Relaxed structures from a DFT study of Cl at the coincidence interface of Ir(111) with Ti-terminated TiN(111)

They can include metastable forms and reference structures, such as a clean host or a free molecule. Learned potentials proposed many of the starting structures, and made any amorphous part.

A slab (ClIr96N39Ti52, net moment 7.3 μB), relaxed in r2SCAN with the first 42 atoms held:
188
Lattice="10.8748 0 0 -5.4374 9.4178 0 0 0 33.45" pbc="T T F"
N 9.21 0.513 12.511
N 1.273 1.18 12.511
N 4.221 1.892 12.548
N 7.12 2.71 12.548
N -0.82 3.412 12.482
N 2.065 4.091 12.491
N 4.962 4.812 12.548
N -2.931 5.579 12.491
N -0.003 6.277 12.458
N 2.887 7.002 12.482
N 5.82 7.72 12.511
N -2.076 8.417 12.482
N 0.857 9.162 12.491
Ti 2.953 0.66 13.664
Ti 5.983 1.402 13.664
Ti 8.821 2.228 13.664
Ti 0.802 2.857 13.676
Ti 3.657 3.531 13.664
Ti 6.663 4.481 13.664
Ti -1.256 5.127 13.667
Ti 1.619 5.767 13.667
Ti 4.529 6.525 13.664
Ti -3.367 7.29 13.676
Ti -0.372 7.937 13.667
Ti 2.556 8.684 13.676
Ti 5.435 9.417 13.651
Ir -0.034 1.551 15.805
Ir -1.351 3.859 15.848
Ir -0.003 6.277 15.814
Ir 2.764 6.319 15.848
Ir 4.106 8.614 15.805
Ir -4.081 8.667 15.805
Ir -1.423 8.653 15.848
Ir 8.103 1.493 15.865
Ir 2.675 1.649 15.865
Ir 1.406 3.979 15.853
Ir -2.698 6.206 15.853
Ir 5.525 6.271 15.865
Ir 1.283 8.647 15.853
Ir 5.364 1.596 15.988
Ir 6.804 3.847 15.988
Ir 4.135 3.97 15.988
Cl -0.003 6.277 4.719
Ti 2.922 0.718 6.507
Ti 5.855 1.445 6.51
Ti 8.785 2.172 6.507
Ti 0.841 2.866 6.51
Ti 3.757 3.62 6.51
Ti 6.689 4.349 6.51
Ti -1.273 5.056 6.507
Ti 1.689 5.788 6.507
Ti 4.594 6.523 6.507
Ti -3.38 7.252 6.509
Ti -0.426 7.987 6.507
Ti 2.528 8.714 6.509
Ti 5.434 9.417 6.5
N 4.594 0.258 7.621
N 7.526 0.973 7.621
N -0.42 1.688 7.619
N 2.514 2.409 7.621
N 5.434 3.138 7.618
N 8.348 3.85 7.621
N 0.416 4.584 7.59
N 3.36 5.305 7.621
N 6.263 6.032 7.621
N -1.679 6.761 7.59
N 1.254 7.487 7.59
N 4.18 8.211 7.619
N -3.769 8.933 7.619
Ti 9.2 0.488 8.823
Ti 1.257 1.202 8.824
Ti 4.184 1.928 8.829
Ti 7.108 2.66 8.829
Ti -0.843 3.386 8.819
Ti 2.086 4.103 8.817
Ti 5.012 4.826 8.829
Ti -2.93 5.556 8.816
Ti -0.003 6.277 8.805
Ti 2.921 6.995 8.819
Ti 5.846 7.724 8.823
Ti -2.086 8.45 8.819
Ti 0.836 9.173 8.816
N 2.93 0.715 10.068
N 5.858 1.452 10.076
N 8.784 2.181 10.068
N 0.84 2.894 10.061
N 3.763 3.614 10.077
N 6.682 4.348 10.076
N -1.258 5.072 10.051
N 1.668 5.793 10.051
N 4.588 6.518 10.068
N -3.354 7.238 10.061
N -0.42 7.966 10.051
N 2.505 8.699 10.061
N 5.434 9.416 10.068
Ti 4.613 0.234 11.318
Ti 7.542 0.976 11.313
Ti -0.408 1.696 11.297
Ti 2.508 2.393 11.313
Ti 8.36 3.878 11.318
Ti 0.423 4.586 11.308
Ti 3.331 5.301 11.317
Ti 6.253 6.044 11.313
Ti -1.68 6.753 11.309
Ti 1.248 7.491 11.308
Ti 4.167 8.217 11.297
Ti -3.768 8.918 11.297
Ti 5.434 3.138 11.354
Ir 1.344 0.803 18.115
Ir 9.502 0.763 18.115
Ir 0.006 3.152 18.118
Ir -1.343 5.479 18.135
Ir 1.357 5.517 18.135
Ir -2.714 7.833 18.119
Ir -0.025 7.837 18.136
Ir 2.699 7.848 18.118
Ir 5.457 7.848 18.115
Ir 4.033 0.782 18.155
Ir 6.756 0.759 18.152
Ir 5.434 3.138 18.193
Ir 8.176 3.103 18.156
Ir 2.713 3.184 18.151
Ir 4.094 5.53 18.155
Ir 6.833 5.472 18.151
Ir 8.152 0 20.343
Ir -1.349 2.341 20.345
Ir 1.36 2.354 20.343
Ir 0.008 4.705 20.344
Ir -1.369 7.055 20.344
Ir 1.354 7.072 20.345
Ir 4.08 7.079 20.345
Ir 6.795 7.06 20.343
Ir -2.737 9.412 20.345
Ir 5.435 9.417 20.333
Ir 6.797 2.344 20.364
Ir 4.067 2.356 20.364
Ir -2.708 4.693 20.353
Ir 2.723 4.726 20.354
Ir 5.442 4.714 20.364
Ir -0.021 9.413 20.354
Ir -0.001 1.566 22.576
Ir 2.713 1.565 22.578
Ir 5.434 1.566 22.578
Ir 8.158 1.566 22.578
Ir -1.359 3.921 22.57
Ir 1.357 3.922 22.57
Ir 4.074 3.925 22.578
Ir 6.797 3.923 22.578
Ir -2.721 6.278 22.57
Ir -0.002 6.277 22.564
Ir 2.717 6.28 22.571
Ir 5.435 6.282 22.578
Ir -4.083 8.632 22.577
Ir -1.365 8.63 22.571
Ir 1.358 8.632 22.57
Ir 4.077 8.634 22.576
Ir 1.357 0.782 24.786
Ir 4.075 0.782 24.783
Ir 6.795 0.783 24.782
Ir 9.515 0.783 24.787
Ir 0 3.138 24.782
Ir 2.716 3.139 24.782
Ir 5.436 3.138 24.784
Ir 8.157 3.137 24.783
Ir -1.359 5.491 24.779
Ir 1.357 5.494 24.779
Ir 4.076 5.495 24.783
Ir 6.796 5.492 24.782
Ir -2.721 7.845 24.782
Ir -0.004 7.846 24.779
Ir 2.715 7.848 24.783
Ir 5.435 7.848 24.786
Ir 8.154 0.001 26.956
Ir -1.359 2.353 26.956
Ir 1.361 2.353 26.956
Ir 4.077 2.352 26.954
Ir 6.795 2.353 26.954
Ir 0.001 4.707 26.952
Ir 2.718 4.708 26.953
Ir 5.436 4.707 26.954
Ir 8.156 4.706 26.953
Ir -1.361 7.06 26.952
Ir 1.358 7.063 26.952
Ir 4.076 7.063 26.955
Ir 6.794 7.06 26.955
Ir -2.72 9.415 26.956
Ir -0.002 9.416 26.953
Ir 5.436 9.416 26.958

A slab (ClIr96N39Ti52, net moment 7.3 μB), relaxed in r2SCAN with the first 42 atoms held:
188
Lattice="10.8748 0 0 -5.4374 9.4178 0 0 0 33.45" pbc="T T F"
N 9.21 0.513 12.511
N 1.273 1.18 12.511
N 4.221 1.892 12.548
N 7.12 2.71 12.548
N -0.82 3.412 12.482
N 2.065 4.091 12.491
N 4.962 4.812 12.548
N -2.931 5.579 12.491
N -0.003 6.277 12.458
N 2.887 7.002 12.482
N 5.82 7.72 12.511
N -2.076 8.417 12.482
N 0.857 9.162 12.491
Ti 2.953 0.66 13.664
Ti 5.983 1.402 13.664
Ti 8.821 2.228 13.664
Ti 0.802 2.857 13.676
Ti 3.657 3.531 13.664
Ti 6.663 4.481 13.664
Ti -1.256 5.127 13.667
Ti 1.619 5.767 13.667
Ti 4.529 6.525 13.664
Ti -3.367 7.29 13.676
Ti -0.372 7.937 13.667
Ti 2.556 8.684 13.676
Ti 5.435 9.417 13.651
Ir -0.034 1.551 15.805
Ir -1.351 3.859 15.848
Ir -0.003 6.277 15.814
Ir 2.764 6.319 15.848
Ir 4.106 8.614 15.805
Ir -4.081 8.667 15.805
Ir -1.423 8.653 15.848
Ir 8.103 1.493 15.865
Ir 2.675 1.649 15.865
Ir 1.406 3.979 15.853
Ir -2.698 6.206 15.853
Ir 5.525 6.271 15.865
Ir 1.283 8.647 15.853
Ir 5.364 1.596 15.988
Ir 6.804 3.847 15.988
Ir 4.135 3.97 15.988
Cl 4.179 8.207 4.671
Ti 10.872 -0.001 6.479
Ti 2.912 0.72 6.505
Ti 5.861 1.44 6.511
Ti 8.776 2.189 6.511
Ti 0.83 2.877 6.505
Ti 3.765 3.633 6.511
Ti 6.674 4.356 6.512
Ti -1.259 5.067 6.504
Ti 1.658 5.783 6.511
Ti 4.598 6.517 6.483
Ti -3.334 7.236 6.51
Ti -0.407 7.976 6.506
Ti 2.506 8.694 6.482
N 4.597 0.243 7.614
N 7.53 0.971 7.613
N -0.424 1.688 7.611
N 2.512 2.411 7.613
N 5.433 3.136 7.618
N 8.356 3.865 7.616
N 0.416 4.58 7.61
N 3.339 5.312 7.614
N 6.268 6.039 7.615
N -1.674 6.762 7.61
N 1.256 7.483 7.61
N 4.178 8.21 7.632
N -3.768 8.926 7.609
Ti 9.196 0.492 8.817
Ti 1.254 1.2 8.816
Ti 4.185 1.93 8.829
Ti 7.105 2.662 8.831
Ti -0.842 3.383 8.82
Ti 2.086 4.096 8.82
Ti 5.011 4.827 8.828
Ti -2.934 5.555 8.819
Ti -0.005 6.276 8.813
Ti 2.921 6.992 8.819
Ti 5.857 7.724 8.816
Ti -2.089 8.452 8.82
Ti 0.842 9.178 8.817
N 2.929 0.716 10.066
N 5.856 1.452 10.075
N 8.783 2.18 10.066
N 0.841 2.89 10.06
N 3.763 3.615 10.075
N 6.681 4.346 10.076
N -1.259 5.07 10.056
N 1.67 5.792 10.054
N 4.589 6.52 10.063
N -3.356 7.239 10.059
N -0.42 7.969 10.055
N 2.509 8.699 10.057
N 5.433 9.415 10.06
Ti 4.613 0.234 11.319
Ti 7.542 0.977 11.313
Ti -0.408 1.695 11.297
Ti 2.51 2.392 11.313
Ti 8.36 3.877 11.319
Ti 0.424 4.586 11.31
Ti 3.331 5.301 11.319
Ti 6.25 6.043 11.313
Ti -1.681 6.754 11.31
Ti 1.249 7.493 11.31
Ti 4.168 8.217 11.294
Ti -3.768 8.92 11.298
Ti 5.434 3.137 11.352
Ir 1.344 0.803 18.115
Ir 9.502 0.763 18.115
Ir 0.006 3.152 18.118
Ir -1.343 5.479 18.135
Ir 1.357 5.517 18.135
Ir -2.714 7.833 18.119
Ir -0.025 7.837 18.136
Ir 2.699 7.848 18.118
Ir 5.457 7.848 18.115
Ir 4.033 0.782 18.155
Ir 6.756 0.759 18.151
Ir 5.434 3.138 18.193
Ir 8.176 3.103 18.156
Ir 2.713 3.184 18.151
Ir 4.094 5.53 18.155
Ir 6.833 5.472 18.151
Ir 8.151 0 20.343
Ir -1.349 2.341 20.345
Ir 1.359 2.354 20.343
Ir 0.008 4.705 20.344
Ir -1.369 7.055 20.344
Ir 1.354 7.072 20.344
Ir 4.08 7.079 20.345
Ir 6.794 7.06 20.343
Ir -2.738 9.412 20.345
Ir 5.435 9.416 20.333
Ir 6.796 2.344 20.364
Ir 4.067 2.356 20.364
Ir -2.709 4.693 20.353
Ir 2.723 4.726 20.354
Ir 5.442 4.714 20.364
Ir -0.022 9.413 20.354
Ir -0.002 1.566 22.576
Ir 2.712 1.565 22.578
Ir 5.434 1.565 22.578
Ir 8.158 1.566 22.578
Ir -1.359 3.921 22.57
Ir 1.356 3.922 22.57
Ir 4.074 3.924 22.578
Ir 6.797 3.923 22.578
Ir -2.722 6.278 22.57
Ir -0.003 6.277 22.564
Ir 2.716 6.28 22.571
Ir 5.434 6.282 22.577
Ir -4.083 8.632 22.577
Ir -1.365 8.63 22.571
Ir 1.357 8.632 22.57
Ir 4.077 8.634 22.576
Ir 1.357 0.782 24.786
Ir 4.074 0.782 24.783
Ir 6.794 0.782 24.782
Ir 9.514 0.783 24.787
Ir 0 3.138 24.782
Ir 2.716 3.139 24.782
Ir 5.435 3.138 24.783
Ir 8.156 3.137 24.783
Ir -1.36 5.491 24.779
Ir 1.357 5.494 24.779
Ir 4.075 5.495 24.783
Ir 6.795 5.492 24.782
Ir -2.722 7.845 24.782
Ir -0.004 7.845 24.779
Ir 2.715 7.848 24.782
Ir 5.435 7.848 24.786
Ir 8.154 0 26.956
Ir -1.36 2.353 26.955
Ir 1.36 2.352 26.956
Ir 4.077 2.352 26.954
Ir 6.795 2.353 26.954
Ir 0 4.707 26.952
Ir 2.718 4.708 26.953
Ir 5.436 4.707 26.954
Ir 8.155 4.706 26.953
Ir -1.362 7.06 26.952
Ir 1.357 7.063 26.952
Ir 4.076 7.063 26.955
Ir 6.794 7.06 26.955
Ir -2.72 9.415 26.955
Ir -0.003 9.416 26.953
Ir 5.436 9.416 26.958

A slab (ClIr96N39Ti52, net moment 8.3 μB), relaxed in r2SCAN with the first 42 atoms held:
188
Lattice="10.8748 0 0 -5.4374 9.4178 0 0 0 33.45" pbc="T T F"
N 9.21 0.513 12.511
N 1.273 1.18 12.511
N 4.221 1.892 12.548
N 7.12 2.71 12.548
N -0.82 3.412 12.482
N 2.065 4.091 12.491
N 4.962 4.812 12.548
N -2.931 5.579 12.491
N -0.003 6.277 12.458
N 2.887 7.002 12.482
N 5.82 7.72 12.511
N -2.076 8.417 12.482
N 0.857 9.162 12.491
Ti 2.953 0.66 13.664
Ti 5.983 1.402 13.664
Ti 8.821 2.228 13.664
Ti 0.802 2.857 13.676
Ti 3.657 3.531 13.664
Ti 6.663 4.481 13.664
Ti -1.256 5.127 13.667
Ti 1.619 5.767 13.667
Ti 4.529 6.525 13.664
Ti -3.367 7.29 13.676
Ti -0.372 7.937 13.667
Ti 2.556 8.684 13.676
Ti 5.435 9.417 13.651
Ir -0.034 1.551 15.805
Ir -1.351 3.859 15.848
Ir -0.003 6.277 15.814
Ir 2.764 6.319 15.848
Ir 4.106 8.614 15.805
Ir -4.081 8.667 15.805
Ir -1.423 8.653 15.848
Ir 8.103 1.493 15.865
Ir 2.675 1.649 15.865
Ir 1.406 3.979 15.853
Ir -2.698 6.206 15.853
Ir 5.525 6.271 15.865
Ir 1.283 8.647 15.853
Ir 5.364 1.596 15.988
Ir 6.804 3.847 15.988
Ir 4.135 3.97 15.988
Ti 2.924 0.724 6.504
Ti 5.852 1.449 6.51
Ti 8.779 2.172 6.504
Ti 0.834 2.895 6.503
Ti 3.762 3.62 6.51
Ti 6.687 4.344 6.51
Ti -1.259 5.067 6.504
Ti 1.672 5.795 6.504
Ti 4.598 6.518 6.504
Ti -3.351 7.243 6.503
Ti -0.423 7.969 6.504
Ti 2.506 8.693 6.503
Ti 5.434 9.417 6.501
N 4.599 0.241 7.616
N 7.526 0.969 7.615
N -0.419 1.69 7.611
N 2.51 2.411 7.615
N 5.434 3.138 7.62
N 8.36 3.863 7.616
N 0.416 4.585 7.611
N 3.344 5.309 7.616
N 6.267 6.034 7.615
N -1.678 6.76 7.611
N 1.252 7.486 7.611
N 4.178 8.21 7.611
N -3.768 8.931 7.611
Ti 9.199 0.485 8.818
Ti 1.255 1.204 8.818
Ti 4.185 1.93 8.83
Ti 7.106 2.66 8.83
Ti -0.842 3.381 8.821
Ti 2.087 4.098 8.819
Ti 5.013 4.824 8.83
Ti -2.935 5.556 8.819
Ti -0.003 6.277 8.813
Ti 2.925 6.998 8.82
Ti 5.85 7.725 8.818
Ti -2.091 8.452 8.82
Ti 0.839 9.177 8.819
N 2.929 0.716 10.067
N 5.856 1.452 10.076
N 8.784 2.179 10.067
N 0.841 2.892 10.06
N 3.763 3.615 10.076
N 6.683 4.346 10.076
N -1.259 5.07 10.055
N 1.67 5.793 10.055
N 4.589 6.518 10.066
N -3.356 7.239 10.06
N -0.421 7.968 10.055
N 2.506 8.7 10.06
N 5.434 9.416 10.064
Ti 4.613 0.233 11.319
Ti 7.543 0.978 11.312
Ti -0.409 1.695 11.297
Ti 2.509 2.392 11.312
Ti 8.36 3.878 11.319
Ti 0.423 4.586 11.31
Ti 3.33 5.301 11.319
Ti 6.25 6.043 11.313
Ti -1.681 6.753 11.31
Ti 1.249 7.491 11.309
Ti 4.168 8.217 11.297
Ti -3.768 8.919 11.297
Ti 5.434 3.138 11.352
Ir 1.345 0.803 18.115
Ir 9.502 0.763 18.115
Ir 0.008 3.152 18.119
Ir -1.344 5.478 18.136
Ir 1.358 5.517 18.135
Ir -2.714 7.835 18.119
Ir -0.025 7.838 18.135
Ir 2.699 7.848 18.118
Ir 5.457 7.849 18.115
Ir 4.033 0.782 18.155
Ir 6.756 0.759 18.151
Ir 5.432 3.137 18.194
Ir 8.176 3.106 18.158
Ir 2.714 3.183 18.15
Ir 4.093 5.53 18.156
Ir 6.836 5.47 18.152
Ir 8.152 0 20.343
Ir 10.873 -0.001 20.336
Ir -1.346 2.34 20.345
Ir 1.361 2.354 20.343
Ir -2.708 4.693 20.341
Ir 0.011 4.703 20.345
Ir -1.369 7.059 20.345
Ir 1.354 7.072 20.343
Ir 4.08 7.079 20.345
Ir 6.793 7.063 20.343
Ir -2.737 9.413 20.346
Ir 6.793 2.343 20.365
Ir 4.066 2.356 20.365
Ir 2.723 4.725 20.357
Ir 5.439 4.713 20.364
Ir -0.022 9.414 20.357
Ir -0.004 1.57 22.581
Ir 2.712 1.565 22.573
Ir 5.437 1.569 22.582
Ir 8.158 1.569 22.578
Ir -1.365 3.925 22.563
Ir 1.352 3.923 22.574
Ir 4.078 3.925 22.582
Ir 6.804 3.926 22.571
Ir -2.721 6.271 22.564
Ir -0.006 6.276 22.565
Ir 2.717 6.28 22.569
Ir 5.438 6.28 22.578
Ir -4.081 8.628 22.58
Ir -1.366 8.627 22.574
Ir 1.358 8.632 22.568
Ir 4.078 8.634 22.575
Ir 1.359 0.784 24.781
Ir 4.072 0.783 24.778
Ir 6.795 0.782 24.777
Ir 9.515 0.782 24.782
Ir 0.021 3.125 24.819
Ir 2.716 3.136 24.778
Ir 5.413 3.125 24.819
Ir 8.156 3.139 24.773
Ir -1.361 5.491 24.769
Ir 1.358 5.495 24.774
Ir 4.075 5.495 24.778
Ir 6.797 5.491 24.772
Ir -0.003 7.846 24.774
Ir 2.715 7.848 24.776
Ir 5.435 7.848 24.782
Ir -2.722 7.87 24.818
Ir 2.717 4.748 26.942
Ir 8.154 4.707 26.947
Ir 0.032 9.396 26.942
Ir 5.403 9.398 26.948
Ir 8.154 0.004 26.955
Ir 1.314 2.381 26.982
Ir 4.122 2.378 26.981
Ir 6.811 2.354 26.953
Ir 9.499 2.356 26.954
Ir -0.01 4.721 26.951
Ir 5.444 4.721 26.953
Ir -1.354 7.047 26.951
Ir 6.787 7.045 26.955
Ir 1.356 7.062 26.951
Ir 4.08 7.062 26.954
Ir -2.72 9.362 26.982
Cl 2.719 1.567 28.865

A slab (ClIr95N39Ti52, net moment 7.3 μB), relaxed in r2SCAN with the first 42 atoms held:
187
Lattice="10.8748 0 0 -5.4374 9.4178 0 0 0 33.45" pbc="T T F"
N 9.21 0.513 12.511
N 1.273 1.18 12.511
N 4.221 1.892 12.548
N 7.12 2.71 12.548
N -0.82 3.412 12.482
N 2.065 4.091 12.491
N 4.962 4.812 12.548
N -2.931 5.579 12.491
N -0.003 6.277 12.458
N 2.887 7.002 12.482
N 5.82 7.72 12.511
N -2.076 8.417 12.482
N 0.857 9.162 12.491
Ti 2.953 0.66 13.664
Ti 5.983 1.402 13.664
Ti 8.821 2.228 13.664
Ti 0.802 2.857 13.676
Ti 3.657 3.531 13.664
Ti 6.663 4.481 13.664
Ti -1.256 5.127 13.667
Ti 1.619 5.767 13.667
Ti 4.529 6.525 13.664
Ti -3.367 7.29 13.676
Ti -0.372 7.937 13.667
Ti 2.556 8.684 13.676
Ti 5.435 9.417 13.651
Ir -0.034 1.551 15.805
Ir -1.351 3.859 15.848
Ir -0.003 6.277 15.814
Ir 2.764 6.319 15.848
Ir 4.106 8.614 15.805
Ir -4.081 8.667 15.805
Ir -1.423 8.653 15.848
Ir 8.103 1.493 15.865
Ir 2.675 1.649 15.865
Ir 1.406 3.979 15.853
Ir -2.698 6.206 15.853
Ir 5.525 6.271 15.865
Ir 1.283 8.647 15.853
Ir 5.364 1.596 15.988
Ir 6.804 3.847 15.988
Ir 4.135 3.97 15.988
Cl 0.415 4.587 4.673
Ti -0.001 0.011 6.501
Ti 2.911 0.736 6.506
Ti 5.851 1.449 6.509
Ti 8.765 2.16 6.511
Ti 0.833 2.895 6.482
Ti 3.779 3.614 6.517
Ti 6.704 4.35 6.511
Ti -1.259 5.068 6.483
Ti 1.672 5.795 6.483
Ti 4.586 6.514 6.505
Ti -3.342 7.234 6.503
Ti -0.427 7.987 6.511
Ti 2.503 8.675 6.505
N 4.595 0.244 7.615
N 7.525 0.964 7.614
N -0.424 1.692 7.609
N 2.511 2.416 7.615
N 5.439 3.14 7.619
N 8.364 3.859 7.615
N 0.416 4.585 7.633
N 3.344 5.304 7.613
N 6.266 6.036 7.613
N -1.674 6.763 7.609
N 1.248 7.485 7.611
N 4.18 8.21 7.608
N -3.769 8.929 7.608
Ti 9.198 0.483 8.818
Ti 1.252 1.206 8.816
Ti 4.186 1.928 8.83
Ti 7.104 2.659 8.83
Ti -0.847 3.374 8.819
Ti 2.095 4.097 8.818
Ti 5.015 4.824 8.83
Ti -2.932 5.558 8.817
Ti -0.006 6.284 8.811
Ti 2.924 6.995 8.818
Ti 5.85 7.725 8.817
Ti -2.092 8.454 8.821
Ti 0.839 9.178 8.819
N 2.927 0.716 10.067
N 5.856 1.452 10.077
N 8.784 2.179 10.066
N 0.84 2.894 10.057
N 3.764 3.616 10.075
N 6.684 4.348 10.076
N -1.257 5.069 10.051
N 1.668 5.791 10.051
N 4.589 6.518 10.066
N -3.356 7.239 10.059
N -0.421 7.968 10.054
N 2.507 8.698 10.06
N 5.435 9.416 10.063
Ti 4.613 0.233 11.319
Ti 7.544 0.978 11.312
Ti -0.408 1.694 11.297
Ti 2.508 2.391 11.312
Ti 8.36 3.879 11.319
Ti 0.423 4.585 11.307
Ti 3.329 5.302 11.32
Ti 6.25 6.044 11.312
Ti -1.681 6.753 11.311
Ti 1.25 7.491 11.31
Ti 4.169 8.217 11.297
Ti -3.768 8.918 11.297
Ti 5.433 3.138 11.352
Ir 1.344 0.802 18.113
Ir 6.756 0.759 18.149
Ir 9.502 0.763 18.112
Ir 0.006 3.151 18.12
Ir -1.343 5.48 18.136
Ir 6.834 5.471 18.149
Ir -2.714 7.832 18.117
Ir -0.026 7.837 18.137
Ir 2.699 7.847 18.119
Ir 5.457 7.848 18.114
Ir 4.032 0.783 18.153
Ir 5.435 3.137 18.191
Ir 8.175 3.102 18.153
Ir 2.713 3.182 18.152
Ir 1.357 5.516 18.15
Ir 4.094 5.53 18.157
Ir 8.15 0.002 20.34
Ir 9.523 2.34 20.342
Ir 1.359 2.353 20.341
Ir 8.164 4.69 20.35
Ir -1.37 7.054 20.343
Ir 4.08 7.078 20.343
Ir 6.794 7.059 20.34
Ir -2.738 9.412 20.343
Ir 5.435 9.416 20.331
Ir 6.796 2.344 20.367
Ir 4.069 2.355 20.361
Ir 0.003 4.701 20.355
Ir 2.728 4.722 20.364
Ir 5.444 4.711 20.361
Ir 1.354 7.077 20.355
Ir -0.021 9.415 20.351
Ir -0.006 1.565 22.574
Ir 2.716 1.565 22.575
Ir 5.439 1.568 22.58
Ir 8.152 1.569 22.58
Ir -1.358 3.921 22.564
Ir 1.356 3.914 22.577
Ir 4.073 3.925 22.572
Ir 6.797 3.916 22.579
Ir -2.723 6.273 22.567
Ir -0.008 6.28 22.571
Ir 2.722 6.283 22.578
Ir 5.437 6.277 22.575
Ir -4.084 8.631 22.574
Ir -1.363 8.634 22.567
Ir 1.357 8.63 22.565
Ir 4.075 8.636 22.573
Ir 1.356 0.78 24.777
Ir 4.097 0.794 24.788
Ir 6.794 0.816 24.833
Ir 9.492 0.795 24.791
Ir -0.007 3.141 24.768
Ir 2.721 3.142 24.768
Ir 5.463 3.121 24.834
Ir 8.127 3.12 24.832
Ir -1.36 5.483 24.765
Ir 1.356 5.493 24.77
Ir 4.074 5.487 24.768
Ir 6.796 5.465 24.787
Ir -2.723 7.844 24.772
Ir 0.001 7.848 24.765
Ir 5.436 7.849 24.778
Ir 2.706 7.852 24.767
Ir 4.026 2.35 26.928
Ir -1.31 2.351 26.928
Ir -2.698 4.748 26.927
Ir -0.01 4.702 26.942
Ir 2.726 4.703 26.942
Ir 5.411 4.753 26.927
Ir -1.363 7.059 26.946
Ir 1.357 7.072 26.942
Ir 4.074 7.063 26.949
Ir -0.029 9.374 26.926
Ir 2.742 9.374 26.929
Ir 2.722 0 26.952
Ir 10.869 0 26.954
Ir 1.36 2.351 26.951
Ir 6.793 7.054 26.952
